Relaxed structures: P-43m Cu3VSe4(100) on Pm-3m SrTiO3(100)

2 cells of Cu3VSe4(100) on 4 of SrTiO3(100), with [011] along [010]; the film is strained by −0.5% and −0.5% in the plane and +0.5% along its normal. The learned potential PET-MAD placed the film on the substrate, for up to three pairs of terminations. DFT then relaxed up to 6 Å on each side of the interface, with the rest of the substrate held and the rest of the film rigid, and the same atoms of each slab alone.

The interface (24 Cu, 60 O, 32 Se, 20 Sr, 20 Ti and 8 V atoms), relaxed in r2SCAN+rVV10:
164
Lattice="7.804 0 0 0 7.804 0 0 0 56" pbc="T T F"
O 1.989 0.035 7.458
O 5.891 0.035 7.458
O 0.046 1.979 7.464
O 3.948 1.979 7.464
O 1.989 3.937 7.458
O 5.891 3.937 7.458
O 0.046 5.881 7.464
O 3.948 5.881 7.464
Ti 1.89 1.905 7.552
Ti 5.792 1.905 7.552
Ti 1.89 5.806 7.552
Ti 5.792 5.806 7.552
Sr 3.867 3.886 9.292
Sr 7.769 3.886 9.292
Sr 3.867 7.787 9.292
Sr 7.769 7.787 9.292
O 1.97 1.957 9.393
O 5.872 1.957 9.393
O 1.97 5.859 9.393
O 5.872 5.859 9.393
O 1.979 0.001 11.344
O 5.881 0.001 11.344
O 0.022 1.952 11.343
O 3.924 1.952 11.343
O 1.979 3.902 11.344
O 5.881 3.902 11.344
O 0.022 5.854 11.343
O 3.924 5.854 11.343
Ti 1.908 1.948 11.36
Ti 5.81 1.948 11.36
Ti 1.908 5.85 11.36
Ti 5.81 5.85 11.36
Sr 0 0 13.282
Sr 3.902 0 13.282
O 1.951 1.951 13.282
O 5.853 1.951 13.282
Sr 0 3.902 13.282
Sr 3.902 3.902 13.282
O 1.951 5.853 13.282
O 5.853 5.853 13.282
O 1.951 0 15.233
O 5.853 0 15.233
O 0 1.951 15.233
Ti 1.951 1.951 15.233
O 3.902 1.951 15.233
Ti 5.853 1.951 15.233
O 1.951 3.902 15.233
O 5.853 3.902 15.233
O 0 5.853 15.233
Ti 1.951 5.853 15.233
O 3.902 5.853 15.233
Ti 5.853 5.853 15.233
Sr 0 0 17.184
Sr 3.902 0 17.184
O 1.951 1.951 17.184
O 5.853 1.951 17.184
Sr 0 3.902 17.184
Sr 3.902 3.902 17.184
O 1.951 5.853 17.184
O 5.853 5.853 17.184
O 1.951 0 19.135
O 5.853 0 19.135
O 0 1.951 19.135
Ti 1.951 1.951 19.135
O 3.902 1.951 19.135
Ti 5.853 1.951 19.135
O 1.951 3.902 19.135
O 5.853 3.902 19.135
O 0 5.853 19.135
Ti 1.951 5.853 19.135
O 3.902 5.853 19.135
Ti 5.853 5.853 19.135
Sr 3.917 3.926 21.047
Sr 7.784 3.921 21.047
Sr 3.921 7.79 21.049
Sr 7.787 7.787 21.049
O 5.856 1.939 21.071
O 1.949 1.959 21.104
O 1.954 5.836 21.071
O 5.851 5.859 21.064
O 1.869 0.008 23.041
O 5.934 0 23.042
Ti 1.953 1.959 23.003
O 5.775 3.9 23.006
O 0.001 5.776 23.016
O 3.902 5.934 23.027
O 3.89 1.87 23.055
O 0.013 2.035 23.063
Ti 5.853 1.963 23.101
O 2.033 3.88 23.089
Ti 1.951 5.866 23.104
Ti 5.855 5.869 23.077
Sr 3.953 3.96 24.83
Sr 7.757 3.958 24.828
Sr 3.921 7.798 24.848
Sr 7.79 7.8 24.849
O 5.857 5.808 24.949
O 5.849 1.965 24.97
O 1.946 5.854 24.966
O 1.954 1.853 25.065
Cu 1.953 2.245 26.844
Se 3.992 6.548 27.985
Se 7.716 6.549 27.985
Se 0.02 2.622 28.07
Se 3.885 2.623 28.07
Cu 0.021 0.638 29.413
Cu 3.884 0.639 29.412
V 1.952 2.649 29.434
Cu 0.019 4.636 29.38
Cu 3.885 4.636 29.382
V 5.854 6.55 29.36
Se 5.855 4.626 30.726
Se 5.854 0.649 30.754
Se 1.953 0.732 30.788
Se 1.952 4.578 30.765
Cu 1.952 2.664 32.18
Cu 5.854 6.532 32.158
Se 0.041 2.635 33.581
Se 3.862 2.648 33.581
Se 3.943 6.537 33.581
Se 7.764 6.55 33.581
Cu 3.902 0.689 34.942
V 1.952 2.639 34.948
Cu 0 4.591 34.942
V 5.854 6.541 34.948
Cu -0.001 0.69 34.956
Cu 3.901 4.592 34.956
Se 5.846 0.65 36.314
Se 1.956 0.729 36.316
Se 1.944 4.552 36.314
Se 5.859 4.63 36.316
Cu 1.951 2.641 37.733
Cu 5.853 6.543 37.733
Se 0.041 2.635 39.153
Se 3.862 2.648 39.154
Se 3.943 6.537 39.153
Se 7.764 6.55 39.154
Cu -0.001 0.69 40.528
Cu 3.902 0.689 40.515
V 1.952 2.639 40.52
Cu 0 4.591 40.515
Cu 3.901 4.592 40.528
V 5.854 6.541 40.52
Se 5.846 0.65 41.886
Se 1.956 0.729 41.889
Se 1.944 4.552 41.886
Se 5.859 4.63 41.889
Cu 1.951 2.641 43.305
Cu 5.853 6.543 43.305
Se 0.039 2.638 44.739
Se 3.867 2.637 44.733
Se 3.939 6.538 44.714
Se 7.771 6.542 44.711
V 5.857 6.538 46.034
Cu 0.049 0.669 46.102
Cu 3.86 0.671 46.095
V 1.955 2.636 46.12
Cu 0.05 4.61 46.095
Cu 3.864 4.603 46.099
Se 5.854 0.697 47.432
Se 5.859 4.577 47.436
Se 1.955 0.791 47.498
Se 1.954 4.482 47.495
Cu 5.843 6.54 48.584

The strained slab of P-43m Cu3VSe4(100) alone (24 Cu, 32 Se and 8 V atoms), relaxed in r2SCAN+rVV10:
64
Lattice="7.804 0 0 0 7.804 0 0 0 35.84" pbc="T T F"
Cu 1.955 2.635 7.088
Se 3.921 2.63 8.23
Se 7.794 2.628 8.23
Se 4.007 6.531 8.168
Se 7.705 6.53 8.167
V 5.857 6.53 9.54
Cu 0.024 0.634 9.566
Cu 3.888 0.635 9.566
V 1.955 2.629 9.621
Cu 0.022 4.622 9.566
Cu 3.886 4.624 9.568
Se 5.858 0.648 10.923
Se 1.956 0.708 10.947
Se 1.953 4.548 10.949
Se 5.857 4.609 10.923
Cu 5.858 6.53 12.335
Cu 1.956 2.628 12.356
Se 0.045 2.62 13.761
Se 3.867 2.633 13.762
Se 3.947 6.522 13.761
Se 7.769 6.535 13.762
Cu 0.003 0.676 15.136
Cu 3.906 0.674 15.123
V 1.956 2.624 15.128
Cu 0.004 4.576 15.123
Cu 3.905 4.578 15.136
V 5.858 6.526 15.128
Se 5.85 0.635 16.494
Se 1.961 0.714 16.497
Se 1.948 4.537 16.494
Se 5.863 4.616 16.497
Cu 1.955 2.626 17.913
Cu 5.857 6.528 17.913
Se 0.045 2.62 19.334
Se 3.867 2.633 19.334
Se 3.947 6.522 19.334
Se 7.769 6.535 19.334
Cu 0.003 0.676 20.709
Cu 3.906 0.674 20.695
V 1.956 2.624 20.701
Cu 0.004 4.576 20.695
Cu 3.905 4.578 20.709
V 5.858 6.526 20.701
Se 5.85 0.635 22.067
Se 1.961 0.714 22.069
Se 1.948 4.537 22.067
Se 5.863 4.616 22.069
Cu 1.955 2.626 23.486
Cu 5.857 6.528 23.486
Se 0.043 2.623 24.919
Se 3.871 2.622 24.914
Se 3.943 6.523 24.894
Se 7.775 6.527 24.892
V 5.861 6.523 26.214
Cu 0.053 0.654 26.282
Cu 3.864 0.656 26.275
V 1.959 2.621 26.3
Cu 0.054 4.595 26.276
Cu 3.868 4.588 26.279
Se 5.858 0.682 27.612
Se 5.864 4.562 27.617
Se 1.959 0.776 27.679
Se 1.958 4.467 27.676
Cu 5.847 6.525 28.764

The interface (24 Cu, 60 O, 32 Se, 20 Sr, 20 Ti and 8 V atoms), relaxed in r2SCAN+rVV10:
164
Lattice="7.804 0 0 0 7.804 0 0 0 56" pbc="T T F"
O 1.948 1.948 7.503
O 5.85 1.948 7.503
O 1.948 5.85 7.503
O 5.85 5.85 7.503
Sr 0.004 0.002 7.712
Sr 3.906 0.002 7.712
Sr 0.004 3.904 7.712
Sr 3.906 3.904 7.712
O 3.901 1.949 9.449
O 7.803 1.949 9.449
Ti 1.952 1.952 9.404
Ti 5.854 1.952 9.404
O 1.95 3.9 9.448
O 5.852 3.9 9.448
Ti 1.952 5.854 9.404
O 3.901 5.851 9.449
Ti 5.854 5.854 9.404
O 7.803 5.851 9.449
O 1.95 7.802 9.448
O 5.852 7.802 9.448
O 1.95 1.949 11.415
O 5.852 1.949 11.415
O 1.95 5.851 11.415
O 5.852 5.851 11.415
Sr 0.002 0.001 11.457
Sr 3.904 0.001 11.457
Sr 0.002 3.903 11.457
Sr 3.904 3.903 11.457
O 1.951 0 13.35
O 5.853 0 13.35
O 0 1.951 13.35
Ti 1.951 1.951 13.35
O 3.902 1.951 13.35
Ti 5.853 1.951 13.35
O 1.951 3.902 13.35
O 5.853 3.902 13.35
O 0 5.853 13.35
Ti 1.951 5.853 13.35
O 3.902 5.853 13.35
Ti 5.853 5.853 13.35
Sr 0 0 15.301
Sr 3.902 0 15.301
O 1.951 1.951 15.301
O 5.853 1.951 15.301
Sr 0 3.902 15.301
Sr 3.902 3.902 15.301
O 1.951 5.853 15.301
O 5.853 5.853 15.301
O 1.951 0 17.252
O 5.853 0 17.252
O 0 1.951 17.252
Ti 1.951 1.951 17.252
O 3.902 1.951 17.252
Ti 5.853 1.951 17.252
O 1.951 3.902 17.252
O 5.853 3.902 17.252
O 0 5.853 17.252
Ti 1.951 5.853 17.252
O 3.902 5.853 17.252
Ti 5.853 5.853 17.252
Sr 0 0 19.203
Sr 3.902 0 19.203
O 1.951 1.951 19.203
O 5.853 1.951 19.203
Sr 0 3.902 19.203
Sr 3.902 3.902 19.203
O 1.951 5.853 19.203
O 5.853 5.853 19.203
O 2.064 0.011 21.142
O 5.748 0.011 21.145
Ti 1.952 1.924 21.144
Ti 5.837 1.927 21.144
O 3.906 2.072 21.134
O 1.845 3.914 21.146
O 5.967 3.913 21.143
Ti 1.939 5.827 21.127
Ti 5.846 5.827 21.127
O 0.004 5.973 21.131
O 0.005 1.855 21.165
O 3.906 5.754 21.154
O 1.988 1.966 23.105
O 5.839 1.968 23.105
O 1.94 5.877 23.092
O 5.877 5.872 23.091
Sr 7.787 0.009 23.166
Sr 7.796 3.826 23.156
Sr 3.893 3.862 23.205
Sr 3.888 7.792 23.193
Ti 1.88 5.782 24.932
Ti 5.934 5.779 24.931
O 1.961 0.034 25.018
O 5.871 0.034 25.012
Ti 1.879 1.873 24.994
Ti 5.784 1.873 24.996
O 0.033 1.981 24.965
O 3.936 1.98 25.042
O 1.962 3.959 25.006
O 5.874 3.957 25.007
O 0.009 5.892 25.01
O 3.913 5.899 24.964
Cu 3.914 5.979 26.811
Se 1.884 2.049 27.913
Se 5.968 2.048 27.909
Se 1.973 5.956 28.034
Se 5.861 5.956 28.026
Cu 1.993 0.155 29.326
Cu 5.851 0.154 29.322
V 0.021 2.048 29.287
Cu 1.993 3.949 29.318
Cu 5.85 3.949 29.313
V 3.92 5.955 29.387
Se 0.02 0.137 30.673
Se 3.923 0.077 30.72
Se 0.018 3.964 30.666
Se 3.923 4.025 30.715
Cu 0.021 2.053 32.089
Cu 3.923 5.951 32.118
Se 5.914 2.047 33.515
Se 1.931 2.06 33.515
Se 2.012 5.949 33.515
Se 5.833 5.962 33.515
Cu 1.971 0.101 34.876
Cu 5.872 0.102 34.89
V 0.021 2.051 34.882
Cu 1.97 4.004 34.89
Cu 5.873 4.003 34.876
V 3.923 5.953 34.882
Se 3.914 0.062 36.248
Se 0.013 3.964 36.248
Se 0.025 0.141 36.25
Se 3.927 4.042 36.25
Cu 0.02 2.053 37.667
Cu 3.921 5.955 37.667
Se 5.914 2.047 39.087
Se 1.931 2.06 39.088
Se 2.012 5.949 39.087
Se 5.833 5.962 39.088
Cu 1.971 0.101 40.449
Cu 5.873 4.003 40.449
Cu 5.872 0.102 40.462
V 0.021 2.051 40.454
Cu 1.97 4.004 40.462
V 3.923 5.953 40.454
Se 0.025 0.141 41.823
Se 3.914 0.062 41.82
Se 0.013 3.964 41.82
Se 3.927 4.042 41.823
Cu 0.02 2.053 43.239
Cu 3.921 5.955 43.239
Se 5.91 2.048 44.648
Se 1.938 2.052 44.645
Se 2.01 5.952 44.672
Se 5.838 5.951 44.667
Cu 2.021 0.12 46.029
Cu 5.835 0.113 46.033
V 0.024 2.047 45.968
Cu 2.02 3.983 46.036
Cu 5.831 3.984 46.029
V 3.926 5.95 46.054
Se 0.026 0.087 47.37
Se 0.02 4.011 47.366
Se 3.926 4.105 47.432
Se 3.925 7.796 47.429
Cu 0.01 2.05 48.518
